Relaxed structures: MgMoO4

In MgMoO4, one Mo atom in 4 was replaced by V or Ta. All runs used one cell of 24 atoms, in which the atoms and the lattice relaxed.

MgMoO4 (P2/c), relaxed in SOGGA (VASP):
{"group": "P2/c", "cell": {"a": 4.687, "b": 5.672, "c": 4.872, "beta": 90.08}, "sites": [["Mg", "2e", 0, 0.1765, 0.75], ["Mo", "2f", 0.5, 0.3126, 0.25], ["O", "4g", 0.2428, 0.1213, 0.099], ["O", "4g", 0.2842, 0.3944, 0.5613]]}

V substituting for Mo in MgMoO4 (P2/c), 1 in 4, spin-polarized, relaxed in r2SCAN (VASP):
24
Lattice="-4.6242 0 -4.8655 4.6599 0 -4.8902 4.6421 -5.6868 -0.0123" pbc="T T T"
Mo 2.373 -3.903 -8.593
Mg 0.031 -0.985 -8.536
O 3.546 -4.983 -7.807
O 3.355 -2.231 -7.635
O 1.329 -3.433 -7.032
O 1.14 -0.685 -6.831
Mg 4.622 -4.716 -6.095
Mo 2.343 -1.777 -6.104
O -1.155 -0.733 -5.362
O 3.547 -0.685 -5.376
O -1.288 -3.466 -5.191
O 3.358 -3.433 -5.175
O 1.332 -2.231 -4.572
O 5.984 -2.216 -4.592
O 1.141 -4.983 -4.4
O 5.772 -5.001 -4.419
Mg 0.013 -0.991 -3.658
Mo 2.314 -3.903 -3.614
O 3.539 -5.001 -2.923
O 3.327 -2.216 -2.75
O 1.315 -3.466 -2.125
O 1.182 -0.733 -1.955
Mg 4.689 -4.716 -1.247
V 2.325 -1.755 -1.226

V substituting for Mo in MgMoO4 (P2/c), 1 in 4, spin-polarized, relaxed in PBEsol (Quantum ESPRESSO):
24
Lattice="-4.6342 0 -4.8519 4.6767 0 -4.883 4.6555 -5.6766 -0.0155" pbc="T T T"
Mo 2.386 -3.884 -8.586
Mg 0.037 -1.008 -8.518
O 3.56 -4.968 -7.802
O 3.37 -2.238 -7.618
O 1.347 -3.417 -7.019
O 1.148 -0.686 -6.811
Mg 4.635 -4.698 -6.084
Mo 2.354 -1.783 -6.092
O -1.152 -0.733 -5.359
O 3.561 -0.686 -5.373
O -1.286 -3.452 -5.186
O 3.362 -3.417 -5.165
O 1.339 -2.238 -4.566
O 6.023 -2.222 -4.585
O 1.149 -4.968 -4.382
O 5.792 -4.991 -4.407
Mg 0.016 -0.996 -3.651
Mo 2.323 -3.884 -3.598
O 3.551 -4.991 -2.925
O 3.32 -2.222 -2.747
O 1.318 -3.452 -2.115
O 1.184 -0.733 -1.942
Mg 4.708 -4.698 -1.248
V 2.333 -1.752 -1.225

V substituting for Mo in MgMoO4 (P2/c), 1 in 4, spin-polarized, relaxed in SOGGA (VASP):
24
Lattice="-4.6292 0 -4.8447 4.6708 0 -4.8748 4.65 -5.663 -0.0151" pbc="T T T"
Mo 2.382 -3.876 -8.572
Mg 0.036 -1.001 -8.505
O 3.557 -4.958 -7.79
O 3.365 -2.233 -7.608
O 1.344 -3.409 -7.006
O 1.145 -0.682 -6.8
Mg 4.629 -4.689 -6.074
Mo 2.351 -1.777 -6.082
O -1.149 -0.73 -5.351
O 3.557 -0.682 -5.365
O -1.285 -3.443 -5.181
O 3.358 -3.409 -5.158
O 1.337 -2.233 -4.556
O 6.015 -2.216 -4.573
O 1.145 -4.958 -4.375
O 5.784 -4.982 -4.399
Mo 2.32 -3.876 -3.592
Mg 0.016 -0.992 -3.645
O 3.547 -4.982 -2.921
O 3.317 -2.216 -2.746
O 1.317 -3.443 -2.108
O 1.18 -0.73 -1.939
Mg 4.702 -4.689 -1.245
V 2.33 -1.75 -1.222

Ta substituting for Mo in MgMoO4 (P2/c), 1 in 4, spin-polarized, relaxed in r2SCAN (VASP):
24
Lattice="-4.6667 0 -4.9244 4.6955 0 -4.9426 4.6811 -5.7168 -0.0091" pbc="T T T"
Mo 2.367 -3.931 -8.632
Mg 0.025 -0.976 -8.634
O 3.569 -5.016 -7.888
O 3.369 -2.24 -7.704
O 1.349 -3.474 -7.084
O 1.168 -0.695 -6.921
Mg 4.676 -4.762 -6.161
Mo 2.359 -1.781 -6.171
O -1.063 -0.667 -5.391
O 3.549 -0.695 -5.422
O 3.368 -3.474 -5.259
O -1.31 -3.496 -5.219
O 1.348 -2.24 -4.639
O 5.999 -2.246 -4.553
O 1.148 -5.016 -4.455
O 5.839 -5.001 -4.46
Mo 2.35 -3.931 -3.711
Mg 0.011 -0.982 -3.7
O 3.545 -5.001 -2.958
O 3.385 -2.246 -2.866
O 1.332 -3.496 -2.181
O 1.084 -0.667 -2.01
Mg 4.708 -4.762 -1.257
Ta 2.344 -1.805 -1.238

Ta substituting for Mo in MgMoO4 (P2/c), 1 in 4, spin-polarized, relaxed in PBEsol (Quantum ESPRESSO):
24
Lattice="-4.681 0 -4.9141 4.7161 0 -4.9381 4.6986 -5.6996 -0.012" pbc="T T T"
Mo 2.381 -3.905 -8.627
Mg 0.031 -0.994 -8.621
O 3.587 -4.993 -7.89
O 3.386 -2.242 -7.691
O 1.37 -3.459 -7.072
O 1.178 -0.7 -6.907
Mg 4.697 -4.737 -6.159
Mo 2.371 -1.788 -6.164
O -1.056 -0.664 -5.393
O 3.565 -0.7 -5.42
O 3.372 -3.459 -5.255
O -1.311 -3.476 -5.216
O 1.357 -2.242 -4.636
O 6.038 -2.25 -4.551
O 5.865 -4.985 -4.452
O 1.155 -4.993 -4.437
Mo 2.362 -3.905 -3.7
Mg 0.013 -0.988 -3.695
O 3.558 -4.985 -2.961
O 3.385 -2.25 -2.863
O 1.337 -3.476 -2.173
O 1.083 -0.664 -1.996
Mg 4.727 -4.737 -1.254
Ta 2.354 -1.807 -1.238

Ta substituting for Mo in MgMoO4 (P2/c), 1 in 4, spin-polarized, relaxed in SOGGA (VASP):
24
Lattice="-4.6761 0 -4.9065 4.7094 0 -4.9288 4.6927 -5.6884 -0.0111" pbc="T T T"
Mo 2.377 -3.898 -8.612
Mg 0.029 -0.988 -8.606
O 3.583 -4.985 -7.875
O 3.38 -2.238 -7.681
O 1.366 -3.451 -7.057
O 1.173 -0.696 -6.895
Mo 2.367 -1.783 -6.153
Mg 4.691 -4.729 -6.147
O -1.056 -0.66 -5.383
O 3.561 -0.696 -5.41
O -1.31 -3.471 -5.209
O 3.368 -3.451 -5.249
O 1.354 -2.238 -4.625
O 6.029 -2.247 -4.539
O 1.151 -4.985 -4.43
O 5.856 -4.977 -4.443
Mo 2.357 -3.898 -3.694
Mg 0.012 -0.983 -3.688
O 3.554 -4.977 -2.956
O 3.381 -2.247 -2.859
O 1.335 -3.471 -2.167
O 1.08 -0.66 -1.993
Mg 4.719 -4.729 -1.252
Ta 2.351 -1.802 -1.235
